Relaxed structures: P42/nmc ZrO2(101) on P-31m InSiTe3(0001)

2 cells of ZrO2(101) on 1 of InSiTe3(0001), with [1-1-1] along [11-20]; the film is strained by −1.6% and −3.0% in the plane and +4.0% along its normal. The learned potential PET-MAD placed the film on the substrate, for up to three pairs of terminations. DFT then relaxed up to 6 Å on each side of the interface, with the rest of the substrate held and the rest of the film rigid, and the same atoms of each slab alone.

The interface (8 In, 56 O, 8 Si, 24 Te and 28 Zr atoms), relaxed in r2SCAN+rVV10:
124
Lattice="7.0799 0 0 -3.54 6.1314 0 0 0 61.44" pbc="T T F"
Te 1.199 2.07 6.596
Te 4.736 4.049 6.594
Te 1.137 6.126 6.596
Si 3.537 6.126 7.334
In 3.541 2.046 8.485
In 0.002 4.087 8.485
Si 0 0 9.634
Te 2.398 0 10.374
Te -1.199 2.077 10.374
Te 2.341 4.055 10.374
Te 4.682 0 13.785
Te 1.199 2.077 13.785
Te -2.341 4.055 13.785
Si 0 0 14.527
In 3.54 2.044 15.683
In 0 4.088 15.683
Si 0 0 16.838
Te 2.398 0 17.58
Te -1.199 2.077 17.58
Te 2.341 4.055 17.58
Te 4.682 0 20.991
Te 1.199 2.077 20.991
Te -2.341 4.055 20.991
Si 0 0 21.733
In 3.54 2.044 22.889
In 0 4.088 22.889
Si 0 0 24.044
Te 2.398 0 24.787
Te -1.199 2.077 24.787
Te 2.341 4.055 24.787
Te 1.236 2.08 28.125
Te 4.739 4.049 28.084
Te 1.166 6.115 28.107
Si -3.517 6.129 28.848
In 3.605 2.031 30
In -0.016 4.064 29.979
Si 0.033 0.025 31.157
Te -1.092 6.13 31.838
Te -1.167 2.099 31.892
Te 2.387 4.087 31.917
O 6.558 0.296 34.617
O 4.683 3.374 34.726
O 0.842 3.259 34.867
O 2.671 0.221 35.057
Zr 2.784 4.433 35.302
Zr 0.956 1.29 35.692
Zr -0.782 4.317 35.682
Zr 4.425 1.336 35.772
O 2.851 2.513 36.317
O 1.237 5.436 36.272
O -0.913 2.195 36.54
O -2.804 5.228 36.532
O -0.674 4.443 37.739
O 1.117 1.31 37.771
O 4.271 1.16 37.95
O 2.553 4.247 38.27
Zr -0.861 2.262 38.633
Zr -2.67 5.314 38.604
Zr 2.686 2.294 38.744
Zr 0.932 5.348 38.742
O 6.357 0.355 39.3
O 4.64 3.352 39.293
O 2.496 0.107 39.6
O 0.698 3.173 39.593
O 2.805 2.346 40.828
O 1.035 5.411 40.828
O -1.105 2.123 41.146
O -2.875 5.189 41.146
Zr 2.581 0.167 41.672
Zr 0.811 3.233 41.672
Zr 6.17 0.193 41.832
Zr 4.401 3.258 41.832
O 1.004 1.303 42.359
O -0.766 4.368 42.359
O 4.173 1.084 42.677
O 2.403 4.15 42.677
O 6.292 0.271 43.904
O 4.522 3.337 43.904
O 2.382 0.049 44.222
O 0.612 3.114 44.222
Zr 4.299 1.159 44.748
Zr 2.529 4.224 44.748
Zr 0.808 1.184 44.908
Zr -0.962 4.25 44.908
O 2.722 2.294 45.435
O 0.952 5.36 45.435
O -1.19 2.075 45.753
O -2.96 5.141 45.753
O 0.93 1.263 46.981
O -0.84 4.329 46.981
O 4.099 1.04 47.298
O 2.329 4.106 47.298
Zr -1.064 2.15 47.825
Zr -2.834 5.216 47.825
Zr 2.525 2.175 47.985
Zr 0.755 5.241 47.985
O 6.209 0.22 48.511
O 4.439 3.285 48.511
O 2.297 0.001 48.83
O 0.527 3.067 48.83
O 2.611 2.226 50.054
O 0.841 5.292 50.054
O 5.817 2.034 50.339
O 4.047 5.1 50.339
Zr 2.422 0.073 50.926
Zr 0.652 3.138 50.926
Zr 5.981 0.085 50.997
Zr 4.211 3.151 50.997
O 0.806 1.183 51.611
O -0.964 4.249 51.611
O 4.029 1.001 51.859
O 2.259 4.067 51.859
O 6.07 0.136 53.062
O 4.3 3.201 53.062
O 0.459 3.027 53.278
O -1.311 6.093 53.278
Zr 0.611 1.07 53.934
Zr -1.159 4.136 53.934
Zr 4.181 1.087 53.966
Zr 2.411 4.153 53.966
O 2.48 2.149 54.678
O 0.71 5.215 54.678
O 5.801 2.024 54.858
O 4.032 5.089 54.858

The strained slab of P42/nmc ZrO2(101) alone (56 O and 28 Zr atoms), relaxed in r2SCAN+rVV10:
84
Lattice="7.0799 0 0 -3.54 6.1314 0 0 0 33.6" pbc="T T F"
O 6.38 0.306 6.776
O 4.612 3.369 6.776
O 2.619 0.189 6.948
O 0.849 3.254 6.948
Zr 0.913 1.247 7.661
Zr 4.474 1.276 7.689
Zr -0.857 4.315 7.662
Zr 2.701 4.339 7.692
O 2.855 2.372 8.344
O 1.084 5.438 8.343
O -0.963 2.201 8.556
O -2.734 5.265 8.555
O 1.063 1.329 9.771
O -0.708 4.395 9.771
O 4.293 1.158 10.009
O 2.523 4.224 10.008
Zr -0.888 2.252 10.626
Zr -2.658 5.318 10.625
Zr 2.673 2.267 10.704
Zr 0.903 5.333 10.704
O 6.352 0.3 11.291
O 4.582 3.366 11.29
O 2.489 0.114 11.573
O 0.719 3.179 11.573
O 2.796 2.341 12.804
O 1.026 5.407 12.804
O -1.114 2.118 13.122
O -2.884 5.184 13.122
Zr 2.573 0.163 13.648
Zr 0.803 3.228 13.648
Zr 6.162 0.188 13.808
Zr 4.392 3.254 13.808
O 0.996 1.298 14.335
O -0.774 4.364 14.335
O 4.164 1.08 14.653
O 2.394 4.145 14.653
O 6.284 0.267 15.88
O 4.514 3.333 15.88
O 2.373 0.044 16.198
O 0.604 3.11 16.198
Zr 4.29 1.154 16.724
Zr 2.52 4.22 16.724
Zr 0.799 1.179 16.884
Zr -0.971 4.245 16.884
O 2.713 2.289 17.411
O 0.943 5.355 17.411
O 5.881 2.071 17.729
O 4.111 5.137 17.729
O 0.921 1.258 18.956
O -0.849 4.324 18.956
O 4.091 1.036 19.274
O 2.321 4.101 19.274
Zr -1.073 2.146 19.801
Zr -2.843 5.211 19.801
Zr 2.516 2.171 19.96
Zr 0.746 5.237 19.96
O 6.2 0.215 20.487
O 4.43 3.281 20.487
O 0.519 3.062 20.805
O -1.251 6.128 20.805
O 2.602 2.222 22.029
O 0.832 5.288 22.029
O 5.809 2.03 22.315
O 4.038 5.096 22.315
Zr 2.414 0.068 22.902
Zr 0.644 3.134 22.902
Zr 5.972 0.081 22.973
Zr 4.202 3.146 22.973
O 0.798 1.179 23.587
O -0.972 4.245 23.587
O 4.02 0.996 23.835
O 2.25 4.062 23.835
O 6.061 0.131 25.037
O 4.291 3.197 25.037
O 0.451 3.022 25.253
O -1.319 6.088 25.253
Zr 0.602 1.066 25.91
Zr 4.172 1.082 25.942
Zr -1.168 4.131 25.91
Zr 2.402 4.148 25.942
O 2.472 2.145 26.653
O 0.702 5.21 26.653
O 5.793 2.019 26.834
O 4.023 5.085 26.834
